Relaxed structures from a DFT study of these cases:
- MoOCl4 adsorbed on a full inhibitor layer of (dimethylamino)trimethylsilane (bound by SiMe3(NMe2) → SiC5H14N* + ½ H2; 2.0 per nm²), less one molecule per cell, on bare Mo(110)
- the reaction MoOCl4 → MoOCl3* + Cl* at a full inhibitor layer of (dimethylamino)trimethylsilane (bound by SiMe3(NMe2) → SiC5H14N* + ½ H2; 2.0 per nm²), less one molecule per cell, on bare Mo(110)
- MoOCl4 adsorbed on a full inhibitor layer of (dimethylamino)trimethylsilane (bound by SiMe3(NMe2) → SiC5H14N* + ½ H2; 2.0 per nm²) on bare Mo(110)
- the reaction MoOCl4 → MoOCl3* + Cl* at a full inhibitor layer of (dimethylamino)trimethylsilane (bound by SiMe3(NMe2) → SiC5H14N* + ½ H2; 2.0 per nm²) on bare Mo(110)

They can include metastable forms and reference structures, such as a clean host or a free molecule. Learned potentials proposed many of the starting structures, and made any amorphous part.

A slab (C10Cl4H28Mo89N2OSi2), relaxed in r2SCAN+rVV10 with the first 44 atoms held:
136
Lattice="12.9631 0 0 -6.1003 11.8623 0 0 0 25" pbc="T T F"
Mo 6.482 0 6
Mo 9.15 0.539 6
Mo 11.819 1.078 6
Mo 1.525 1.618 6
Mo 4.194 2.157 6
Mo 6.863 2.696 6
Mo 9.532 3.235 6
Mo -0.762 3.774 6
Mo 1.906 4.314 6
Mo 4.575 4.853 6
Mo 7.244 5.392 6
Mo -3.05 5.931 6
Mo -0.381 6.47 6
Mo 2.288 7.01 6
Mo 4.957 7.549 6
Mo 7.625 8.088 6
Mo -2.669 8.627 6
Mo 0 9.166 6
Mo 2.669 9.706 6
Mo 5.338 10.245 6
Mo -4.957 10.784 6
Mo -2.288 11.323 6
Mo 0 0 8.223
Mo 2.669 0.539 8.223
Mo 5.338 1.078 8.223
Mo 8.007 1.618 8.223
Mo 10.676 2.157 8.223
Mo 0.381 2.696 8.223
Mo 3.05 3.235 8.223
Mo 5.719 3.774 8.223
Mo 8.388 4.314 8.223
Mo -1.906 4.853 8.223
Mo 0.763 5.392 8.223
Mo 3.431 5.931 8.223
Mo 6.1 6.47 8.223
Mo 8.769 7.01 8.223
Mo -1.525 7.549 8.223
Mo 1.144 8.088 8.223
Mo 3.813 8.627 8.223
Mo 6.482 9.166 8.223
Mo -3.813 9.706 8.223
Mo -1.144 10.245 8.223
Mo 1.525 10.784 8.223
Mo 4.194 11.323 8.223
Mo 9.537 3.233 10.449
Mo -0.761 3.761 10.422
Mo -0.394 6.448 10.446
Mo 4.964 7.525 10.442
Mo 7.615 8.113 10.417
Mo 5.344 10.251 10.442
Mo 6.467 0.002 10.472
Mo 9.127 0.516 10.482
Mo 11.817 1.084 10.451
Mo 1.531 1.628 10.47
Mo 4.193 2.139 10.47
Mo 6.882 2.708 10.473
Mo 1.911 4.31 10.475
Mo 4.575 4.828 10.458
Mo 7.247 5.397 10.483
Mo 9.887 5.917 10.452
Mo 2.313 7.008 10.472
Mo -2.672 8.628 10.472
Mo -0.002 9.199 10.453
Mo 2.661 9.708 10.473
Mo -4.938 10.809 10.46
Mo -2.288 11.323 10.453
Mo 6.158 6.484 12.539
Mo -0.006 0.027 12.591
Mo 5.338 1.093 12.566
Mo 8.012 1.651 12.553
Mo 10.681 2.199 12.576
Mo 3.022 3.315 12.63
Mo 5.664 3.79 12.585
Mo -1.977 4.834 12.577
Mo 0.718 5.388 12.595
Mo 8.796 6.971 12.615
Mo -1.605 7.557 12.602
Mo 1.06 8.041 12.578
Mo 3.912 8.653 12.624
Mo 6.561 9.175 12.552
Mo -3.807 9.728 12.591
Mo -1.115 10.17 12.616
Mo 4.253 11.366 12.629
Mo 2.677 0.516 12.685
Mo 0.402 2.692 12.655
Mo 3.439 5.974 12.698
Mo 8.309 4.257 12.762
Mo 1.573 10.71 12.834
O 3.717 7.358 14.219
C -2.701 6.384 14.347
H -2.077 5.431 14.528
C 1.506 3.15 14.563
H 2.597 3.451 14.677
Mo 2.342 8.764 14.677
Cl 0.816 6.75 14.805
H -2.065 7.14 14.861
Cl 0.111 10.226 14.905
Cl 3.19 11.122 14.881
H 4.884 0.543 15.034
H 6.476 11.814 14.979
N 2.758 0.553 15.079
H 1.019 3.998 15.063
N 8.279 4.325 15.139
H 6.769 7.229 15.249
H 4.157 2.138 15.325
H 8.702 2.259 15.32
H 6.232 4.908 15.274
H -2.66 10.425 15.304
H -4.428 10.603 15.271
H 6.535 3.16 15.353
H 10.129 3.303 15.39
C 4.066 1.074 15.541
Si 8.941 5.955 15.624
C -3.497 11.049 15.631
Si 1.431 1.646 15.659
C 9.086 3.212 15.7
C 6.904 4.143 15.667
C -0.155 0.661 15.79
H 11.954 1.34 15.851
C 7.569 7.166 15.991
H 8.012 8.164 16.056
H 4.197 0.909 16.618
H 12.828 0.066 16.709
H -3.505 11.063 16.73
H 9.029 3.196 16.795
H 6.892 4.184 16.765
H 7.124 6.933 16.965
Cl 2.429 8.653 17.08
H -2.225 5.122 17.17
C 9.85 5.751 17.251
C 1.817 2.162 17.422
H 2.68 2.828 17.487
H -2.782 6.739 17.584
H 0.958 2.711 17.819
H 9.21 5.343 18.037
H 1.987 1.311 18.086

A slab (C10Cl4H28Mo89N2OSi2, net moment 0.8 μB), relaxed in r2SCAN+rVV10 with the first 44 atoms held:
136
Lattice="12.9631 0 0 -6.1003 11.8623 0 0 0 25" pbc="T T F"
Mo 6.482 0 6
Mo 9.15 0.539 6
Mo 11.819 1.078 6
Mo 1.525 1.618 6
Mo 4.194 2.157 6
Mo 6.863 2.696 6
Mo 9.532 3.235 6
Mo -0.762 3.774 6
Mo 1.906 4.314 6
Mo 4.575 4.853 6
Mo 7.244 5.392 6
Mo -3.05 5.931 6
Mo -0.381 6.47 6
Mo 2.288 7.01 6
Mo 4.957 7.549 6
Mo 7.625 8.088 6
Mo -2.669 8.627 6
Mo 0 9.166 6
Mo 2.669 9.706 6
Mo 5.338 10.245 6
Mo -4.957 10.784 6
Mo -2.288 11.323 6
Mo 0 0 8.223
Mo 2.669 0.539 8.223
Mo 5.338 1.078 8.223
Mo 8.007 1.618 8.223
Mo 10.676 2.157 8.223
Mo 0.381 2.696 8.223
Mo 3.05 3.235 8.223
Mo 5.719 3.774 8.223
Mo 8.388 4.314 8.223
Mo -1.906 4.853 8.223
Mo 0.763 5.392 8.223
Mo 3.431 5.931 8.223
Mo 6.1 6.47 8.223
Mo 8.769 7.01 8.223
Mo -1.525 7.549 8.223
Mo 1.144 8.088 8.223
Mo 3.813 8.627 8.223
Mo 6.482 9.166 8.223
Mo -3.813 9.706 8.223
Mo -1.144 10.245 8.223
Mo 1.525 10.784 8.223
Mo 4.194 11.323 8.223
Mo 4.194 2.131 10.445
Mo -0.753 3.741 10.414
Mo 4.584 4.844 10.445
Mo 4.984 7.523 10.439
Mo 7.603 8.078 10.427
Mo -0.015 9.184 10.441
Mo 6.486 0.02 10.462
Mo 9.131 0.543 10.452
Mo 11.814 1.079 10.471
Mo 1.533 1.623 10.455
Mo 6.874 2.715 10.474
Mo 9.538 3.237 10.471
Mo 1.912 4.336 10.479
Mo 7.258 5.4 10.479
Mo 9.89 5.913 10.467
Mo -0.379 6.473 10.476
Mo 2.3 7.027 10.462
Mo -2.688 8.609 10.461
Mo 2.643 9.738 10.452
Mo 5.338 10.256 10.452
Mo -4.947 10.791 10.476
Mo -2.284 11.321 10.461
Mo 5.697 3.779 12.537
Mo -1.146 10.211 12.528
Mo 0.083 0.084 12.61
Mo 5.344 1.07 12.591
Mo 8.026 1.607 12.579
Mo 10.681 2.18 12.586
Mo 3.031 3.253 12.573
Mo -1.912 4.845 12.571
Mo 0.713 5.364 12.602
Mo 6.108 6.531 12.637
Mo 8.805 6.95 12.642
Mo -1.563 7.573 12.608
Mo 3.852 8.67 12.587
Mo 6.504 9.167 12.63
Mo -3.799 9.694 12.571
Mo 2.649 0.522 12.727
Mo 0.403 2.677 12.673
Mo 3.461 5.93 12.686
Mo 1.067 8.093 12.674
Mo 1.581 10.8 12.66
Mo 4.21 11.328 12.663
Mo 8.328 4.244 12.781
O 1.767 6.506 13.96
C -2.616 6.392 14.335
C 1.633 3.371 14.505
H 2.701 3.782 14.516
H -1.933 5.469 14.486
Cl 5.925 10.789 14.517
Mo 3.017 7.976 14.7
H -1.968 7.181 14.798
H 4.9 0.225 14.892
Cl 1.065 9.526 14.875
H 1.129 4.232 14.978
Cl 4.606 6.112 14.959
N 2.841 0.694 15.109
H 4.543 1.973 15.079
N 8.551 4.246 15.191
H 9.134 2.211 15.271
H 10.489 3.35 15.271
H -2.909 10.485 15.338
C 4.265 0.969 15.412
H 7.065 7.285 15.389
H 6.912 2.96 15.518
H 6.505 4.686 15.535
H -4.61 10.966 15.517
H -0.604 1.287 15.611
C 9.478 3.179 15.652
Si 9.156 5.892 15.692
C -3.583 11.252 15.738
Si 1.777 2.033 15.785
C 7.248 3.953 15.834
C 7.813 7.09 16.156
C 0.118 1.46 16.408
H 8.305 8.047 16.365
H 4.482 0.875 16.483
Cl 3.987 9.053 16.54
H 9.509 3.131 16.747
H -3.447 11.296 16.828
H 7.339 3.958 16.93
H 0.157 0.573 17.041
H -0.258 2.285 17.025
H 3.618 3.211 17.033
H -1.883 5.085 17.1
H 7.305 6.776 17.073
C 2.676 2.721 17.286
C -2.785 5.68 17.254
H -2.473 6.67 17.596
H 2.034 3.475 17.749
H 2.88 1.961 18.045
H 9.605 5.225 18.067

A slab (C10Cl4H28Mo89N2OSi2), relaxed in r2SCAN+rVV10 with the first 44 atoms held:
136
Lattice="12.9631 0 0 -6.1003 11.8623 0 0 0 25" pbc="T T F"
Mo 6.482 0 6
Mo 9.15 0.539 6
Mo 11.819 1.078 6
Mo 1.525 1.618 6
Mo 4.194 2.157 6
Mo 6.863 2.696 6
Mo 9.532 3.235 6
Mo -0.762 3.774 6
Mo 1.906 4.314 6
Mo 4.575 4.853 6
Mo 7.244 5.392 6
Mo -3.05 5.931 6
Mo -0.381 6.47 6
Mo 2.288 7.01 6
Mo 4.957 7.549 6
Mo 7.625 8.088 6
Mo -2.669 8.627 6
Mo 0 9.166 6
Mo 2.669 9.706 6
Mo 5.338 10.245 6
Mo -4.957 10.784 6
Mo -2.288 11.323 6
Mo 0 0 8.223
Mo 2.669 0.539 8.223
Mo 5.338 1.078 8.223
Mo 8.007 1.618 8.223
Mo 10.676 2.157 8.223
Mo 0.381 2.696 8.223
Mo 3.05 3.235 8.223
Mo 5.719 3.774 8.223
Mo 8.388 4.314 8.223
Mo -1.906 4.853 8.223
Mo 0.763 5.392 8.223
Mo 3.431 5.931 8.223
Mo 6.1 6.47 8.223
Mo 8.769 7.01 8.223
Mo -1.525 7.549 8.223
Mo 1.144 8.088 8.223
Mo 3.813 8.627 8.223
Mo 6.482 9.166 8.223
Mo -3.813 9.706 8.223
Mo -1.144 10.245 8.223
Mo 1.525 10.784 8.223
Mo 4.194 11.323 8.223
Mo 6.46 0.024 10.436
Mo 11.823 1.089 10.447
Mo -0.763 3.753 10.391
Mo 4.981 7.528 10.444
Mo 7.62 8.1 10.428
Mo -2.297 11.309 10.449
Mo 9.139 0.539 10.472
Mo 1.528 1.616 10.464
Mo 4.186 2.146 10.47
Mo 6.885 2.722 10.468
Mo 9.531 3.244 10.467
Mo 1.908 4.31 10.484
Mo 4.581 4.836 10.452
Mo 7.254 5.397 10.481
Mo 9.891 5.923 10.459
Mo -0.375 6.481 10.464
Mo 2.299 7.023 10.488
Mo -2.669 8.628 10.474
Mo -0.004 9.179 10.451
Mo 2.671 9.709 10.463
Mo 5.34 10.237 10.452
Mo -4.945 10.788 10.473
Mo 5.314 1.109 12.523
Mo 0.687 5.362 12.549
Mo 6.103 6.46 12.545
Mo 12.937 0.039 12.576
Mo 8.066 1.622 12.647
Mo 10.75 2.259 12.56
Mo 3.009 3.265 12.625
Mo 5.708 3.764 12.596
Mo -1.907 4.862 12.581
Mo 8.831 6.957 12.616
Mo -1.529 7.584 12.601
Mo 6.5 9.214 12.618
Mo -3.829 9.699 12.596
Mo -1.114 10.155 12.621
Mo 1.434 10.794 12.581
Mo 2.7 0.497 12.693
Mo 0.426 2.686 12.677
Mo 3.466 5.953 12.657
Mo 1.276 8.092 12.733
Mo 3.858 8.639 12.653
Mo 4.211 11.413 12.654
Mo 8.332 4.214 12.783
O 2.646 11.831 13.963
C -2.621 6.389 14.338
H -1.955 5.462 14.513
Cl 1.735 6.354 14.547
C 1.524 3.029 14.61
Mo 2.724 9.851 14.612
H 2.6 3.356 14.73
H -1.976 7.171 14.815
Cl 5.164 9.108 14.843
Cl 0.226 10.284 14.879
H 6.475 11.717 14.887
N 2.764 0.442 15.089
H 4.888 0.471 15.092
H 0.998 3.862 15.092
N 8.456 4.274 15.172
H -4.396 10.472 15.203
H 8.964 2.222 15.33
H 10.353 3.322 15.339
H -2.624 10.322 15.293
H 4.134 2.043 15.398
H 6.391 4.761 15.362
H 6.851 7.015 15.352
H 6.777 3.034 15.473
C 4.054 0.974 15.592
C -3.483 10.925 15.604
C -0.162 0.527 15.732
Si 1.426 1.514 15.67
C 9.327 3.189 15.693
Si 9.092 5.913 15.657
H 11.947 1.203 15.825
C 7.11 4.039 15.752
H 8.047 8.097 16.025
C 7.686 7.065 16.051
H 6.712 11.741 16.616
H 4.158 0.791 16.669
Cl 2.569 8.865 16.737
H -3.532 10.911 16.702
H 9.32 3.172 16.789
H 7.134 4.106 16.849
H -1.998 5.137 17.149
H 7.308 6.863 17.058
C -2.911 5.727 17.257
C 1.755 1.973 17.462
H 2.608 2.643 17.577
H -2.615 6.725 17.594
H 0.877 2.498 17.85
H 1.912 1.1 18.102
H 9.45 5.284 18.055
